Relaxed surfaces of NaIrS2 (P-3m1)

Miller indices refer to the conventional cell with roughly a = 3.6 Å, c = 6.3 Å. A slab's termination, or an adsorbate's site, needn't be the most stable one. Unless it was free, the lattice is the bulk crystal's, which may come from another functional.

A (0001) slab (6 Ir, 6 Na and 12 S atoms), relaxed in r2SCAN:
24
Lattice="3.6378 0 0 0 6.3009 0 0 0 33.6175" pbc="T T F"
Na 0 6.292 7.691
S 0 2.106 9.36
S 1.819 5.25 9.392
Ir 1.819 3.14 10.52
Ir 0 0.015 10.568
S 1.819 1.069 11.709
S 0 4.184 11.713
Na 1.819 3.155 13.674
Na 0 6.297 13.68
S 0 2.099 15.642
S 1.819 5.252 15.642
Ir 0 0.001 16.81
Ir 1.819 3.15 16.808
S 1.819 1.051 17.976
S 0 4.199 17.975
Na 1.819 3.155 19.937
Na 0 6.297 19.944
S 0 2.081 21.908
S 1.819 5.267 21.904
Ir 1.819 3.136 23.049
Ir 0 0.01 23.097
S 0 4.201 24.225
S 1.819 1.045 24.258
Na 1.819 3.16 25.926

A (0001) slab (3 Ir, 3 Na and 6 S atoms), relaxed in r2SCAN with the first 6 atoms held:
12
Lattice="3.6378 0 0 -1.8189 3.1504 0 0 0 31.6516" pbc="T T F"
Na 0 0 11.71
S 0 2.1 13.676
Ir 0 0 14.843
S 1.819 1.05 16.01
Na 0 0 17.976
S 0 2.1 19.942
S 0 2.1 7.466
Ir 0 0 8.566
S 1.819 1.05 9.788
Ir 0 0 21.117
S 1.819 1.05 22.284
Na 0 0 24.228

A (10-12) slab (7 Ir, 7 Na and 14 S atoms), relaxed in r2SCAN:
28
Lattice="3.6378 0 0 0 8.8861 0 0 0 28.3229" pbc="T T F"
S 1.819 0.678 7.409
Na 1.819 6.67 7.526
Ir 0 2.24 7.625
S 1.819 3.778 7.621
S 0 7.316 9.631
Ir 1.819 0.02 9.743
Na 0 4.438 9.695
S 0 1.527 9.776
Na 1.819 2.206 11.938
S 1.819 5.059 11.853
Ir 0 6.625 11.942
S 1.819 8.193 12.05
S 0 2.828 14.076
Ir 1.819 4.393 14.161
S 0 5.959 14.247
Na 0 8.836 14.161
S 1.819 0.594 16.273
Ir 0 2.161 16.381
Na 1.819 6.58 16.385
S 1.819 3.728 16.47
S 0 7.26 18.546
Na 0 4.349 18.628
Ir 1.819 8.767 18.58
S 0 1.471 18.692
S 1.819 5.009 20.701
Ir 0 6.547 20.698
Na 1.819 2.117 20.797
S 1.819 8.109 20.914

A (10-13) slab (14 Ir, 14 Na and 28 S atoms), relaxed in r2SCAN:
56
Lattice="7.2756 0 0 1.8189 11.3397 0 0 0 27.0056" pbc="T T F"
Na 7.275 0.408 7.416
S 3.637 2.93 7.902
S 7.276 2.972 7.919
Ir 1.829 4.407 8.452
Ir 5.447 4.406 8.451
S 7.275 5.93 8.747
S 3.638 5.907 8.75
Na 3.662 8.621 9.266
Na 7.251 8.63 9.264
S 1.812 0.196 9.593
S 5.464 0.196 9.593
Ir 3.638 1.748 10.01
Ir 7.276 1.764 10.047
S 1.834 3.219 10.383
S 5.442 3.219 10.382
Na 1.815 6.086 10.911
Na 5.46 6.081 10.914
S 1.819 8.928 11.366
S 5.456 8.929 11.371
Ir 3.634 10.444 11.751
Ir 7.279 10.444 11.751
S 3.638 0.616 12.149
S 7.275 0.614 12.158
Na 3.642 3.471 12.629
Na 7.272 3.478 12.633
S 3.638 6.294 13.122
S 7.276 6.295 13.123
Ir 1.819 7.819 13.503
Ir 5.457 7.819 13.503
S 3.638 9.344 13.883
S 7.276 9.344 13.883
Na 1.823 0.821 14.372
Na 5.453 0.828 14.376
S 1.819 3.684 14.847
S 5.456 3.683 14.856
Ir 3.634 5.195 15.255
Ir 7.279 5.195 15.255
S 1.819 6.71 15.64
S 5.457 6.709 15.635
Na 1.823 9.552 16.095
Na 5.453 9.558 16.091
S 3.653 1.079 16.624
S 7.261 1.079 16.622
Ir 1.819 2.535 16.959
Ir 5.457 2.551 16.996
S 3.63 4.102 17.413
S 7.283 4.103 17.412
Na 3.663 7.008 17.742
Na 7.251 7.017 17.739
S 3.638 9.709 18.259
S 7.275 9.731 18.255
Ir 1.809 11.232 18.554
Ir 5.467 11.232 18.555
S 1.819 1.326 19.087
S 5.457 1.369 19.103
Na 1.819 3.891 19.589

A (10-11) slab (12 Ir, 12 Na and 24 S atoms), relaxed in r2SCAN:
48
Lattice="7.2453 0 0 -1.8265 7.0426 0 0 0 31.7081" pbc="T T F"
Na 5.367 7.024 7.593
S 3.701 2.843 8.44
S 2.813 6.367 8.452
Ir 2.799 0.741 8.928
Ir 1.877 4.237 8.922
S 0.841 2.103 9.212
S -0.085 5.614 9.207
Na 5.48 1.486 10.122
Na 4.594 4.887 10.117
S 2.766 0.715 11.203
S 1.862 4.243 11.196
Ir 0.914 2.115 11.64
Ir 0 5.639 11.639
S 5.3 7.013 12.049
S 6.215 3.491 12.056
Na 3.621 2.82 13.013
Na 2.715 6.341 12.999
S 0.989 2.135 14.047
S 0.076 5.657 14.046
Ir 5.397 7.037 14.45
Ir 6.311 3.516 14.452
S 5.298 1.374 14.852
S 4.384 4.895 14.853
Na 2.68 0.693 15.854
Na 1.765 4.218 15.854
S 0.06 0.016 16.855
S -0.853 3.537 16.856
Ir 5.379 1.395 17.256
Ir 4.466 4.917 17.258
S 3.456 2.776 17.661
S 2.542 6.297 17.663
Na 0.824 2.09 18.695
Na -0.096 5.613 18.709
S 5.475 1.42 19.652
S 4.564 4.941 19.659
Ir 3.531 2.796 20.068
Ir 2.618 6.314 20.069
S 2.583 0.668 20.512
S 1.679 4.195 20.505
Na 7.097 0.024 21.591
Na 6.21 3.425 21.586
S 3.604 2.808 22.496
S 2.703 6.34 22.502
Ir 2.568 0.674 22.786
Ir 1.646 4.17 22.78
S 0.744 2.068 23.269
S -0.195 5.586 23.257
Na 4.497 4.93 24.115
